Relaxed structures from a DFT study of gaseous AsS2; name: arsenic disulfide

They can include metastable forms and fragments. An ion may have rearranged or come apart. Learned potentials proposed many of the starting structures.

The neutral form of AsS2 (1 As and 2 S atoms, doublet), relaxed in ωB97X-D3(BJ):
3
pbc="F F F"
As -0.526 0.232 0.115
S 0.305 0.768 -1.65
S 0.22 -1 1.535

The cation of AsS2 (1 As and 2 S atoms, charge +1, singlet), relaxed in ωB97X-D3(BJ):
3
pbc="F F F"
As -1.079 0.48 0.227
S 0.564 0.268 -1.071
S 0.514 -0.748 0.844

The anion of AsS2 (1 As and 2 S atoms, charge -1, singlet), relaxed in ωB97X-D3(BJ):
3
pbc="F F F"
As -0.695 0.299 0.133
S 0.411 0.676 -1.591
S 0.284 -0.975 1.458
